Relaxed structures from a DFT study of Pt on Rh's site in Rh (Fm-3m)

They can include metastable forms and reference structures, such as a clean host or a free molecule. Learned potentials proposed many of the starting structures, and made any amorphous part.

A periodic cell (PtRh215), relaxed in r2SCAN:
216
Lattice="0 11.4064 11.4064 11.4064 0 11.4064 11.4064 11.4064 0" pbc="T T T"
Pt 0 0 0
Rh 1.914 1.914 0
Rh 3.801 3.801 0
Rh 5.703 5.703 0
Rh 7.605 7.605 0
Rh 9.492 9.492 0
Rh 1.914 0 1.914
Rh 0 1.914 1.914
Rh 3.805 1.903 1.903
Rh 1.903 3.805 1.903
Rh 5.704 3.803 1.901
Rh 3.803 5.704 1.901
Rh 7.604 5.702 1.901
Rh 5.702 7.604 1.901
Rh 9.504 7.601 1.903
Rh 7.601 9.504 1.903
Rh 11.406 9.492 1.914
Rh 9.492 11.406 1.914
Rh 3.801 0 3.801
Rh 1.903 1.903 3.805
Rh 5.704 1.901 3.803
Rh 0 3.801 3.801
Rh 3.803 3.803 3.803
Rh 7.604 3.802 3.802
Rh 1.901 5.704 3.803
Rh 5.703 5.703 3.802
Rh 9.505 5.702 3.803
Rh 3.802 7.604 3.802
Rh 7.603 7.603 3.803
Rh 11.406 7.605 3.801
Rh 5.702 9.505 3.803
Rh 9.504 9.504 3.805
Rh 13.309 9.504 3.805
Rh 7.605 11.406 3.801
Rh 11.406 11.406 3.805
Rh 9.504 13.309 3.805
Rh 5.703 0 5.703
Rh 3.803 1.901 5.704
Rh 7.604 1.901 5.702
Rh 1.901 3.803 5.704
Rh 5.703 3.802 5.703
Rh 9.505 3.803 5.702
Rh 0 5.703 5.703
Rh 3.802 5.703 5.703
Rh 7.604 5.703 5.703
Rh 11.406 5.703 5.703
Rh 1.901 7.604 5.702
Rh 5.703 7.604 5.703
Rh 9.505 7.604 5.704
Rh 13.307 7.604 5.704
Rh 3.803 9.505 5.702
Rh 7.604 9.505 5.704
Rh 11.406 9.505 5.704
Rh 15.209 9.505 5.704
Rh 5.703 11.406 5.703
Rh 9.505 11.406 5.704
Rh 13.308 11.406 5.704
Rh 7.604 13.307 5.704
Rh 11.406 13.308 5.704
Rh 9.505 15.209 5.704
Rh 7.605 0 7.605
Rh 5.702 1.901 7.604
Rh 9.504 1.903 7.601
Rh 3.802 3.802 7.604
Rh 7.603 3.803 7.603
Rh 11.406 3.801 7.605
Rh 1.901 5.702 7.604
Rh 5.703 5.703 7.604
Rh 9.505 5.704 7.604
Rh 13.307 5.704 7.604
Rh 0 7.605 7.605
Rh 3.803 7.603 7.603
Rh 7.604 7.604 7.604
Rh 11.406 7.605 7.605
Rh 15.209 7.604 7.604
Rh 1.903 9.504 7.601
Rh 5.704 9.505 7.604
Rh 9.505 9.505 7.605
Rh 13.307 9.505 7.605
Rh 17.109 9.505 7.604
Rh 3.801 11.406 7.605
Rh 7.605 11.406 7.605
Rh 11.406 11.406 7.605
Rh 15.208 11.406 7.605
Rh 5.704 13.307 7.604
Rh 9.505 13.307 7.605
Rh 13.307 13.307 7.605
Rh 7.604 15.209 7.604
Rh 11.406 15.208 7.605
Rh 9.505 17.109 7.604
Rh 9.492 0 9.492
Rh 7.601 1.903 9.504
Rh 11.406 1.914 9.492
Rh 5.702 3.803 9.505
Rh 9.504 3.805 9.504
Rh 13.309 3.805 9.504
Rh 3.803 5.702 9.505
Rh 7.604 5.704 9.505
Rh 11.406 5.704 9.505
Rh 15.209 5.704 9.505
Rh 1.903 7.601 9.504
Rh 5.704 7.604 9.505
Rh 9.505 7.605 9.505
Rh 13.307 7.605 9.505
Rh 17.109 7.604 9.505
Rh 0 9.492 9.492
Rh 3.805 9.504 9.504
Rh 7.605 9.505 9.505
Rh 11.406 9.505 9.505
Rh 15.208 9.505 9.505
Rh 19.008 9.504 9.504
Rh 1.914 11.406 9.492
Rh 5.704 11.406 9.505
Rh 9.505 11.406 9.505
Rh 13.307 11.406 9.505
Rh 17.108 11.406 9.505
Rh 3.805 13.309 9.504
Rh 7.605 13.307 9.505
Rh 11.406 13.307 9.505
Rh 15.208 13.307 9.505
Rh 5.704 15.209 9.505
Rh 9.505 15.208 9.505
Rh 13.307 15.208 9.505
Rh 7.604 17.109 9.505
Rh 11.406 17.108 9.505
Rh 9.504 19.008 9.504
Rh 9.492 1.914 11.406
Rh 7.605 3.801 11.406
Rh 11.406 3.805 11.406
Rh 5.703 5.703 11.406
Rh 9.505 5.704 11.406
Rh 13.308 5.704 11.406
Rh 3.801 7.605 11.406
Rh 7.605 7.605 11.406
Rh 11.406 7.605 11.406
Rh 15.208 7.605 11.406
Rh 1.914 9.492 11.406
Rh 5.704 9.505 11.406
Rh 9.505 9.505 11.406
Rh 13.307 9.505 11.406
Rh 17.108 9.505 11.406
Rh 3.805 11.406 11.406
Rh 7.605 11.406 11.406
Rh 11.406 11.406 11.406
Rh 15.208 11.406 11.406
Rh 19.008 11.406 11.406
Rh 5.704 13.308 11.406
Rh 9.505 13.307 11.406
Rh 13.307 13.307 11.406
Rh 17.108 13.308 11.406
Rh 7.605 15.208 11.406
Rh 11.406 15.208 11.406
Rh 15.208 15.208 11.406
Rh 9.505 17.108 11.406
Rh 13.308 17.108 11.406
Rh 11.406 19.008 11.406
Rh 9.504 3.805 13.309
Rh 7.604 5.704 13.307
Rh 11.406 5.704 13.308
Rh 5.704 7.604 13.307
Rh 9.505 7.605 13.307
Rh 13.307 7.605 13.307
Rh 3.805 9.504 13.309
Rh 7.605 9.505 13.307
Rh 11.406 9.505 13.307
Rh 15.208 9.505 13.307
Rh 5.704 11.406 13.308
Rh 9.505 11.406 13.307
Rh 13.307 11.406 13.307
Rh 17.108 11.406 13.308
Rh 7.605 13.307 13.307
Rh 11.406 13.307 13.307
Rh 15.208 13.307 13.307
Rh 19.008 13.309 13.309
Rh 9.505 15.208 13.307
Rh 13.307 15.208 13.307
Rh 17.109 15.209 13.307
Rh 11.406 17.108 13.308
Rh 15.209 17.109 13.307
Rh 13.309 19.008 13.309
Rh 9.505 5.704 15.209
Rh 7.604 7.604 15.209
Rh 11.406 7.605 15.208
Rh 5.704 9.505 15.209
Rh 9.505 9.505 15.208
Rh 13.307 9.505 15.208
Rh 7.605 11.406 15.208
Rh 11.406 11.406 15.208
Rh 15.208 11.406 15.208
Rh 9.505 13.307 15.208
Rh 13.307 13.307 15.208
Rh 17.109 13.307 15.209
Rh 11.406 15.208 15.208
Rh 15.209 15.209 15.209
Rh 19.01 15.209 15.209
Rh 13.307 17.109 15.209
Rh 17.11 17.11 15.209
Rh 15.209 19.01 15.209
Rh 9.505 7.604 17.109
Rh 7.604 9.505 17.109
Rh 11.406 9.505 17.108
Rh 9.505 11.406 17.108
Rh 13.308 11.406 17.108
Rh 11.406 13.308 17.108
Rh 15.209 13.307 17.109
Rh 13.307 15.209 17.109
Rh 17.11 15.209 17.11
Rh 15.209 17.11 17.11
Rh 19.011 17.11 17.11
Rh 17.11 19.011 17.11
Rh 9.504 9.504 19.008
Rh 11.406 11.406 19.008
Rh 13.309 13.309 19.008
Rh 15.209 15.209 19.01
Rh 17.11 17.11 19.011
Rh 19.01 19.01 19.01
